Relaxed structures from a DFT study of bis(1-dimethylamino-2-propoxo)nickel adsorbed on α-cristobalite SiO2(101) with 4.9 single silanols per nm²

They can include metastable forms and reference structures, such as a clean host or a free molecule. Learned potentials proposed many of the starting structures, and made any amorphous part.

A slab (C10H40N2NiO66Si32), relaxed in r2SCAN+rVV10 with the first 40 atoms held:
151
Lattice="12.8567 0 0 -2.0524 12.6918 0 0 0 32" pbc="T T F"
H 7.08 2.814 5
H 3.353 5.987 5
H -0.375 9.16 5
H 8.755 12.333 5
H 1.73 0.184 5.474
H 10.859 3.357 5.474
H 7.132 6.53 5.474
H 3.405 9.703 5.474
O 5.86 1.102 6.332
O 2.133 4.275 6.332
O 11.262 7.448 6.332
O 7.535 10.621 6.332
Si 6.589 2.542 6.355
Si 2.862 5.715 6.355
Si -0.866 8.888 6.355
Si 8.264 12.061 6.355
Si 2.254 0.294 6.843
O 9.267 0.518 6.773
Si 11.383 3.467 6.843
O 5.539 3.691 6.773
Si 7.656 6.64 6.843
O 1.812 6.864 6.773
Si 3.929 9.813 6.843
O 10.941 10.037 6.773
O 0 2.816 6.898
O 9.129 5.989 6.898
O 5.402 9.162 6.898
O 1.675 12.335 6.898
Si 5.232 0.017 7.345
O 2.383 1.84 7.29
Si 1.505 3.19 7.345
O 11.512 5.013 7.29
Si 10.634 6.363 7.345
O 7.785 8.186 7.29
Si 6.907 9.536 7.345
O 4.058 11.358 7.29
O 7.806 2.577 7.414
O 4.078 5.75 7.414
O 0.351 8.923 7.414
O 9.48 12.096 7.414
Si 9.107 1.718 7.848
Si 10.773 11.239 7.845
O 10.406 2.677 7.864
Si 5.377 4.894 7.856
O 6.682 5.844 7.864
Si 1.649 8.068 7.858
O 2.956 9.017 7.864
O -0.773 12.186 7.866
O 5.294 0.632 8.837
O 1.547 3.814 8.832
O 10.633 6.988 8.836
O 6.958 10.164 8.821
O 8.933 1.123 9.339
O 10.508 10.672 9.33
O 5.173 4.35 9.366
O 1.437 7.543 9.373
O 0.073 2.123 10.204
O 1.785 11.644 10.229
Si 4.642 0.36 10.284
Si 0.881 3.528 10.269
O 9.198 5.336 10.292
Si 9.992 6.75 10.297
O 5.51 8.489 10.253
Si 6.293 9.91 10.26
O 5.255 11.11 10.548
O 3.625 1.57 10.612
O -0.127 4.737 10.623
O 8.992 7.958 10.669
Si 11.061 10.846 10.837
Si 9.401 1.329 10.871
Si 5.635 4.53 10.908
Si 1.92 7.711 10.912
O -0.331 10.186 10.923
O 10.875 0.724 11.142
O 7.107 3.903 11.128
O 3.402 7.107 11.087
O -1.637 12.406 11.245
O 9.489 2.894 11.253
Si 1.164 10.634 11.337
O 5.774 0.327 11.443
Si 12.428 1.089 11.352
O 2.017 3.472 11.417
Si 8.655 4.272 11.389
O 5.737 6.078 11.359
O 11.177 6.728 11.398
Si 4.942 7.484 11.396
O 2.008 9.257 11.395
O 7.449 9.944 11.384
O 8.352 0.542 11.814
Si 3.369 2.655 11.792
O 4.593 3.718 11.847
Si -0.362 5.867 11.76
O 0.901 6.872 11.849
Si 8.774 9.108 11.799
O 10.055 10.092 11.846
Si 5.071 12.165 11.764
O -0.191 1.78 12.817
O 1.206 11.352 12.796
H 1.119 12.316 12.834
O 8.812 4.873 12.892
O 5.195 8.146 12.861
H 5.044 9.098 12.975
H 0.734 1.804 13.103
O 4.984 11.297 13.112
O 3.077 1.85 13.156
H -0.446 4.208 13.247
O -0.674 5.142 13.186
H 9.689 5.174 13.159
H 6.238 2.44 13.291
O 8.59 8.487 13.282
H 7.724 8.109 13.464
H 8.214 1.528 13.9
H 3.571 1.739 14.048
H 5.132 11.693 14.038
H 6.907 3.867 14.116
H 7.548 12.21 14.083
C 6.256 2.994 14.227
H 2.708 10.505 14.419
H 5.248 3.312 14.482
H 1.425 0.91 15.04
C 8.161 1.693 14.976
H 0.923 11.732 15.108
H 8.861 2.497 15.236
C 7.639 12.397 15.155
H 10.572 0.329 15.319
N 6.765 2.113 15.291
O 4.125 1.423 15.447
Ni 5.734 0.511 15.543
C 2.978 10.387 15.465
O 5.25 12.251 15.482
H 4.036 10.151 15.552
C 8.438 0.381 15.684
H 7.791 11.441 15.657
H 2.381 9.584 15.913
C 1.763 1.274 16.011
H 1.723 2.364 16.009
C 1.269 11.999 16.108
N 2.715 11.654 16.18
C 3.179 0.806 16.299
H 7.294 3.759 16.51
C 6.714 2.831 16.581
H 8.561 0.562 16.766
H 1.073 0.903 16.771
H 5.675 3.063 16.807
H 0.706 11.409 16.842
H 3.42 1.068 17.344
H 7.13 2.206 17.37
H 4.215 11.319 17.602
C 3.143 11.503 17.586
H 2.613 10.661 18.047
H 2.923 12.413 18.143

A slab (C10H40N2NiO66Si32), relaxed in r2SCAN+rVV10 with the first 40 atoms held:
151
Lattice="12.8567 0 0 -2.0524 12.6918 0 0 0 32" pbc="T T F"
H 7.08 2.814 5
H 3.353 5.987 5
H -0.375 9.16 5
H 8.755 12.333 5
H 1.73 0.184 5.474
H 10.859 3.357 5.474
H 7.132 6.53 5.474
H 3.405 9.703 5.474
O 5.86 1.102 6.332
O 2.133 4.275 6.332
O 11.262 7.448 6.332
O 7.535 10.621 6.332
Si 6.589 2.542 6.355
Si 2.862 5.715 6.355
Si -0.866 8.888 6.355
Si 8.264 12.061 6.355
Si 2.254 0.294 6.843
O 9.267 0.518 6.773
Si 11.383 3.467 6.843
O 5.539 3.691 6.773
Si 7.656 6.64 6.843
O 1.812 6.864 6.773
Si 3.929 9.813 6.843
O 10.941 10.037 6.773
O 0 2.816 6.898
O 9.129 5.989 6.898
O 5.402 9.162 6.898
O 1.675 12.335 6.898
Si 5.232 0.017 7.345
O 2.383 1.84 7.29
Si 1.505 3.19 7.345
O 11.512 5.013 7.29
Si 10.634 6.363 7.345
O 7.785 8.186 7.29
Si 6.907 9.536 7.345
O 4.058 11.358 7.29
O 7.806 2.577 7.414
O 4.078 5.75 7.414
O 0.351 8.923 7.414
O 9.48 12.096 7.414
Si 1.647 8.065 7.848
Si 10.783 11.238 7.849
Si 9.104 1.721 7.856
O 10.41 2.671 7.865
Si 5.376 4.892 7.852
O 6.68 5.845 7.864
O 2.954 9.016 7.864
O -0.776 12.198 7.864
O 5.257 0.666 8.816
O 1.496 3.812 8.837
O 10.705 6.99 8.819
O 6.931 10.154 8.846
O 1.419 7.492 9.338
O 10.617 10.647 9.342
O 8.903 1.178 9.366
O 5.16 4.329 9.35
O 9.212 5.339 10.237
Si 10.014 6.747 10.245
O 1.748 11.672 10.21
Si 4.586 0.398 10.251
O 0.059 2.186 10.326
Si 0.856 3.598 10.303
O 5.485 8.494 10.263
Si 6.293 9.899 10.307
O 8.988 7.968 10.494
O 3.563 1.599 10.594
O -0.141 4.815 10.658
O 5.306 11.113 10.7
Si 9.368 1.377 10.905
Si 5.657 4.512 10.88
Si 1.937 7.692 10.857
Si 11.083 10.861 10.876
O 3.393 7.02 11.021
O 10.83 0.731 11.135
O 7.136 3.899 11.062
O 2.091 9.257 11.231
O -0.299 10.27 11.162
O 9.495 2.932 11.331
O 5.766 6.07 11.303
O -1.698 12.426 11.255
O 5.744 0.4 11.369
Si 12.374 1.107 11.409
O 2.042 3.596 11.403
Si 8.665 4.316 11.376
O 11.151 6.776 11.389
Si 4.911 7.442 11.355
Si 1.259 10.634 11.363
O 7.435 9.825 11.462
Si 3.353 2.716 11.749
Si 8.808 8.987 11.736
O 4.631 3.705 11.837
Si -0.367 5.956 11.795
O 0.898 6.958 11.848
O 10.025 10.065 11.81
Si 5.01 12.262 11.813
O 8.318 0.597 11.857
O 8.893 4.984 12.842
O 4.962 8.092 12.842
O 1.517 11.32 12.822
O 12.515 1.684 12.922
H 8.783 5.945 12.934
O 8.721 8.073 13.056
H 5.603 8.774 13.071
H 2.444 11.335 13.113
H 3.316 1.061 13.247
H 0.536 1.973 13.201
O 3.04 1.982 13.169
O 4.6 11.649 13.24
H 7.848 11.716 13.246
O -0.539 5.325 13.276
H 11.467 4.91 13.452
H 9.874 10.906 13.934
H 5.123 11.135 13.926
H 8.941 8.397 14
H 11.377 8.999 14.119
H 10.472 0.439 14.156
C 7.804 12.226 14.206
H 6.671 6.813 14.352
H 6.776 12.494 14.431
H 3.179 9.6 14.63
H 4.766 7.827 15.024
C 9.754 11.039 15.009
C -1.42 9.183 15.194
O 5.733 10.336 15.176
N 8.312 11.327 15.257
H 10.363 11.897 15.318
C 6.958 6.758 15.399
Ni 7.412 9.631 15.434
H -0.597 9.878 15.376
H 8.036 6.636 15.48
O 9.067 8.829 15.468
C 3.373 9.996 15.629
H 3.191 11.071 15.623
H -1.194 8.238 15.69
C 10.121 9.743 15.707
H 6.452 5.907 15.87
C 5.092 8.212 15.988
C 4.805 9.704 16.038
N 6.567 8.009 16.08
H 2.671 9.532 16.325
H 10.689 0.259 16.576
C 8.13 11.978 16.571
H 7.065 12.119 16.744
H 4.59 7.649 16.784
H 10.205 9.916 16.794
H 4.959 10.074 17.068
H 8.548 11.351 17.358
C 6.986 7.934 17.496
H 8.071 7.862 17.534
H 6.535 7.054 17.97
H 6.66 8.83 18.023

A slab (C10H40N2NiO66Si32), relaxed in r2SCAN+rVV10 with the first 40 atoms held:
151
Lattice="12.8567 0 0 -2.0524 12.6918 0 0 0 32" pbc="T T F"
H 7.08 2.814 5
H 3.353 5.987 5
H -0.375 9.16 5
H 8.755 12.333 5
H 1.73 0.184 5.474
H 10.859 3.357 5.474
H 7.132 6.53 5.474
H 3.405 9.703 5.474
O 5.86 1.102 6.332
O 2.133 4.275 6.332
O 11.262 7.448 6.332
O 7.535 10.621 6.332
Si 6.589 2.542 6.355
Si 2.862 5.715 6.355
Si -0.866 8.888 6.355
Si 8.264 12.061 6.355
Si 2.254 0.294 6.843
O 9.267 0.518 6.773
Si 11.383 3.467 6.843
O 5.539 3.691 6.773
Si 7.656 6.64 6.843
O 1.812 6.864 6.773
Si 3.929 9.813 6.843
O 10.941 10.037 6.773
O 0 2.816 6.898
O 9.129 5.989 6.898
O 5.402 9.162 6.898
O 1.675 12.335 6.898
Si 5.232 0.017 7.345
O 2.383 1.84 7.29
Si 1.505 3.19 7.345
O 11.512 5.013 7.29
Si 10.634 6.363 7.345
O 7.785 8.186 7.29
Si 6.907 9.536 7.345
O 4.058 11.358 7.29
O 7.806 2.577 7.414
O 4.078 5.75 7.414
O 0.351 8.923 7.414
O 9.48 12.096 7.414
Si 9.108 1.719 7.849
Si 10.776 11.238 7.848
O 10.406 2.679 7.864
Si 5.377 4.894 7.856
O 6.682 5.844 7.864
Si 1.648 8.065 7.852
O 2.953 9.018 7.864
O -0.774 12.189 7.864
O 5.256 0.636 8.846
O 1.53 3.839 8.816
O 10.625 6.985 8.837
O 6.976 10.163 8.819
O 8.942 1.127 9.342
O 1.433 7.501 9.35
O 10.55 10.665 9.338
O 5.175 4.351 9.366
O 0.07 2.155 10.211
O 5.483 8.513 10.237
Si 6.285 9.921 10.245
Si 4.616 0.381 10.306
Si 0.858 3.572 10.251
O 9.188 5.359 10.325
Si 9.985 6.772 10.303
O 1.755 11.668 10.261
O 5.259 11.141 10.495
O -0.164 4.774 10.594
O 3.63 1.596 10.698
O 8.988 7.989 10.657
Si 9.406 1.342 10.877
Si 5.64 4.551 10.905
Si 1.929 7.685 10.88
Si 11.066 10.866 10.858
O -0.335 10.195 11.026
O 7.102 3.905 11.135
O 3.408 7.072 11.063
O 10.881 0.751 11.165
O -1.637 12.432 11.23
O 9.483 2.907 11.254
O 5.767 6.105 11.331
O 2.04 9.244 11.3
Si 12.439 1.117 11.363
O 2.015 3.572 11.37
Si 8.647 4.281 11.409
O 11.171 6.77 11.403
Si 4.936 7.49 11.376
O 7.422 9.95 11.389
Si 1.185 10.616 11.354
O 5.757 0.306 11.463
Si -0.375 5.891 11.749
Si 5.078 12.161 11.737
O 8.347 0.547 11.809
Si 3.334 2.744 11.813
O 0.902 6.881 11.837
Si 8.761 9.13 11.795
O 10.026 10.133 11.848
O 4.59 3.77 11.857
O -0.159 1.801 12.824
O 5.165 8.158 12.842
O 1.243 11.269 12.84
O 8.789 4.858 12.922
H 5.052 9.118 12.935
H 0.769 1.816 13.114
O 4.988 11.249 13.058
H 1.896 11.943 13.059
O 2.927 2.128 13.239
H -0.41 4.237 13.249
H 9.667 5.146 13.2
O -0.688 5.157 13.169
H 6.177 2.207 13.251
O 8.589 8.499 13.275
H 7.737 8.086 13.452
H 8.199 1.389 13.932
H 3.452 1.627 13.934
H 5.205 11.575 14.002
H 7.639 12.164 14.114
C 6.136 2.72 14.209
H 6.755 3.622 14.156
H 5.11 2.991 14.437
H 2.923 10.006 14.365
H 1.499 0.129 14.655
C 8.084 1.523 15.008
H 1.028 11.043 15.032
O 4.06 0.854 15.202
C 7.702 12.347 15.19
N 6.645 1.82 15.261
H 8.7 2.377 15.315
Ni 5.734 0.131 15.444
H 10.582 0.345 15.37
C 3.211 9.952 15.413
H 4.288 9.823 15.492
O 5.331 12.01 15.468
H 1.524 1.599 15.649
C 8.444 0.225 15.705
C 1.698 0.523 15.654
H 7.923 11.401 15.685
H 2.7 9.106 15.886
C 1.355 11.419 15.999
C 3.13 0.22 16.06
N 2.828 11.207 16.091
H 0.995 0.063 16.352
C 6.472 2.476 16.574
H 6.983 3.446 16.574
H 8.531 0.397 16.791
H 5.408 2.623 16.751
H 0.848 10.853 16.79
H 3.286 0.582 17.092
H 6.889 1.848 17.36
C 3.248 11.131 17.507
H 4.332 11.051 17.544
H 2.791 10.256 17.983
H 2.929 12.031 18.033

A slab (C10H40N2NiO66Si32), relaxed in r2SCAN+rVV10 with the first 40 atoms held:
151
Lattice="12.8567 0 0 -2.0524 12.6918 0 0 0 32" pbc="T T F"
H 7.08 2.814 5
H 3.353 5.987 5
H -0.375 9.16 5
H 8.755 12.333 5
H 1.73 0.184 5.474
H 10.859 3.357 5.474
H 7.132 6.53 5.474
H 3.405 9.703 5.474
O 5.86 1.102 6.332
O 2.133 4.275 6.332
O 11.262 7.448 6.332
O 7.535 10.621 6.332
Si 6.589 2.542 6.355
Si 2.862 5.715 6.355
Si -0.866 8.888 6.355
Si 8.264 12.061 6.355
Si 2.254 0.294 6.843
O 9.267 0.518 6.773
Si 11.383 3.467 6.843
O 5.539 3.691 6.773
Si 7.656 6.64 6.843
O 1.812 6.864 6.773
Si 3.929 9.813 6.843
O 10.941 10.037 6.773
O 0 2.816 6.898
O 9.129 5.989 6.898
O 5.402 9.162 6.898
O 1.675 12.335 6.898
Si 5.232 0.017 7.345
O 2.383 1.84 7.29
Si 1.505 3.19 7.345
O 11.512 5.013 7.29
Si 10.634 6.363 7.345
O 7.785 8.186 7.29
Si 6.907 9.536 7.345
O 4.058 11.358 7.29
O 7.806 2.577 7.414
O 4.078 5.75 7.414
O 0.351 8.923 7.414
O 9.48 12.096 7.414
Si 9.109 1.719 7.849
Si 10.776 11.238 7.848
O 10.406 2.679 7.864
Si 5.377 4.894 7.856
O 6.682 5.845 7.864
Si 1.649 8.065 7.852
O 2.953 9.018 7.864
O -0.774 12.189 7.864
O 5.257 0.636 8.846
O 1.53 3.839 8.816
O 10.625 6.986 8.837
O 6.975 10.164 8.819
O 8.942 1.127 9.342
O 1.433 7.501 9.35
O 10.552 10.665 9.339
O 5.176 4.352 9.365
O 0.069 2.157 10.211
O 5.482 8.514 10.237
Si 6.284 9.922 10.246
Si 4.615 0.383 10.305
Si 0.857 3.573 10.251
O 9.188 5.361 10.324
Si 9.985 6.773 10.302
O 1.754 11.67 10.26
O 5.258 11.142 10.497
O -0.164 4.775 10.593
O 3.629 1.598 10.696
O 8.988 7.991 10.657
Si 9.406 1.343 10.876
Si 5.64 4.552 10.905
Si 1.929 7.686 10.88
Si 11.066 10.868 10.859
O -0.335 10.197 11.03
O 7.103 3.907 11.135
O 3.407 7.073 11.064
O 10.88 0.752 11.165
O -1.638 12.433 11.23
O 9.483 2.908 11.253
O 5.768 6.107 11.33
O 2.04 9.245 11.298
Si 12.438 1.118 11.364
O 2.014 3.572 11.371
Si 8.647 4.282 11.408
O 11.171 6.771 11.402
Si 4.936 7.491 11.376
O 7.422 9.951 11.389
Si 1.186 10.617 11.354
O 5.755 0.307 11.463
Si -0.375 5.892 11.749
Si 5.077 12.163 11.738
O 8.346 0.549 11.808
Si 3.335 2.745 11.813
O 0.902 6.882 11.838
Si 8.761 9.131 11.795
O 10.025 10.134 11.848
O 4.59 3.773 11.856
O -0.159 1.803 12.824
O 5.165 8.158 12.842
O 1.25 11.271 12.841
O 8.791 4.859 12.921
H 5.05 9.118 12.937
H 0.768 1.818 13.114
O 4.987 11.254 13.061
H 1.909 11.943 13.05
O 2.931 2.129 13.238
H 6.182 2.225 13.248
H -0.411 4.238 13.248
H 9.669 5.147 13.198
O -0.689 5.158 13.168
O 8.588 8.5 13.275
H 7.737 8.087 13.452
H 8.204 1.406 13.92
H 3.46 1.641 13.94
H 5.206 11.586 14.003
H 6.766 3.643 14.145
H 7.64 12.177 14.097
C 6.147 2.742 14.205
H 5.121 3.014 14.436
H 2.922 10.031 14.381
H 1.503 0.173 14.681
C 8.096 1.542 14.996
H 1.034 11.088 15.041
O 4.072 0.893 15.219
C 7.709 12.361 15.172
H 10.592 0.357 15.348
N 6.66 1.846 15.257
H 8.717 2.394 15.297
Ni 5.744 0.161 15.449
C 3.211 9.982 15.428
H 4.288 9.85 15.507
O 5.338 12.032 15.464
C 8.455 0.244 15.693
C 1.71 0.569 15.678
H 1.542 1.647 15.669
H 7.929 11.415 15.668
H 2.698 9.14 15.907
C 1.362 11.459 16.01
C 3.142 0.26 16.077
N 2.834 11.241 16.102
H 1.007 0.116 16.38
C 6.498 2.507 16.568
H 7.013 3.475 16.561
H 8.549 0.418 16.779
H 5.435 2.659 16.752
H 0.853 10.89 16.798
H 3.302 0.618 17.11
H 6.919 1.882 17.354
C 3.256 11.17 17.517
H 4.34 11.084 17.552
H 2.795 10.299 17.997
H 2.942 12.073 18.04

A slab (H16O64Si32), relaxed in r2SCAN+rVV10 with the first 40 atoms held:
112
Lattice="12.8567 0 0 -2.0524 12.6918 0 0 0 25" pbc="T T F"
H 7.08 2.814 5
H 3.353 5.987 5
H -0.375 9.16 5
H 8.755 12.333 5
H 1.73 0.184 5.474
H 10.859 3.357 5.474
H 7.132 6.53 5.474
H 3.405 9.703 5.474
O 5.86 1.102 6.332
O 2.133 4.275 6.332
O 11.262 7.448 6.332
O 7.535 10.621 6.332
Si 6.589 2.542 6.355
Si 2.862 5.715 6.355
Si -0.866 8.888 6.355
Si 8.264 12.061 6.355
Si 2.254 0.294 6.843
O 9.267 0.518 6.773
Si 11.383 3.467 6.843
O 5.539 3.691 6.773
Si 7.656 6.64 6.843
O 1.812 6.864 6.773
Si 3.929 9.813 6.843
O 10.941 10.037 6.773
O 0 2.816 6.898
O 9.129 5.989 6.898
O 5.402 9.162 6.898
O 1.675 12.335 6.898
Si 5.232 0.017 7.345
O 2.383 1.84 7.29
Si 1.505 3.19 7.345
O 11.512 5.013 7.29
Si 10.634 6.363 7.345
O 7.785 8.186 7.29
Si 6.907 9.536 7.345
O 4.058 11.358 7.29
O 7.806 2.577 7.414
O 4.078 5.75 7.414
O 0.351 8.923 7.414
O 9.48 12.096 7.414
Si 9.107 1.719 7.847
Si 10.777 11.239 7.847
O 10.408 2.674 7.864
Si 5.378 4.893 7.852
O 6.68 5.847 7.865
Si 1.647 8.065 7.854
O 2.954 9.017 7.865
O -0.773 12.19 7.865
O 5.269 0.623 8.844
O 1.554 3.827 8.826
O 10.647 7.005 8.825
O 6.94 10.162 8.829
O 8.919 1.133 9.339
O 10.545 10.676 9.34
O 5.187 4.326 9.354
O 1.426 7.504 9.353
O 0.145 2.102 10.204
Si 4.649 0.346 10.304
Si 0.904 3.531 10.266
O 9.243 5.334 10.269
Si 10.02 6.754 10.289
O 5.497 8.508 10.276
Si 6.306 9.911 10.287
O 1.814 11.624 10.297
O -0.133 4.707 10.632
O 5.292 11.124 10.624
O 3.617 1.543 10.658
O 9.006 7.95 10.665
Si 11.102 10.834 10.85
Si 9.451 1.347 10.852
Si 5.706 4.519 10.877
Si 1.945 7.647 10.881
O 3.426 7.023 11.009
O -0.293 10.168 10.955
O 10.918 0.704 11.051
O 7.172 3.881 11.072
O 9.575 2.909 11.227
Si 12.459 1.069 11.333
O 5.809 6.074 11.295
O 2.06 9.192 11.349
O -1.593 12.394 11.271
O 5.808 0.359 11.434
O 2.067 3.516 11.394
Si 8.71 4.268 11.371
O 11.214 6.745 11.378
Si 4.946 7.437 11.365
O 7.472 9.923 11.402
Si 1.215 10.569 11.38
O 8.42 0.58 11.833
Si 3.418 2.708 11.758
O 4.671 3.72 11.839
Si -0.354 5.852 11.761
O 0.94 6.818 11.839
Si 8.807 9.092 11.805
O 10.077 10.089 11.843
Si 5.118 12.247 11.776
O -0.236 1.778 12.798
O 8.829 4.882 12.865
O 5.146 8.025 12.866
O 1.317 11.175 12.877
H 1.22 12.121 13.019
H 4.82 8.91 13.063
H 0.612 1.653 13.236
O 3.186 1.965 13.199
O -0.698 5.139 13.182
H 9.709 5.093 13.199
O 4.97 11.511 13.219
H -0.469 4.207 13.263
O 8.663 8.473 13.289
H 7.898 7.917 13.46
H 5.672 11.665 13.854
H 3.671 2.3 13.955
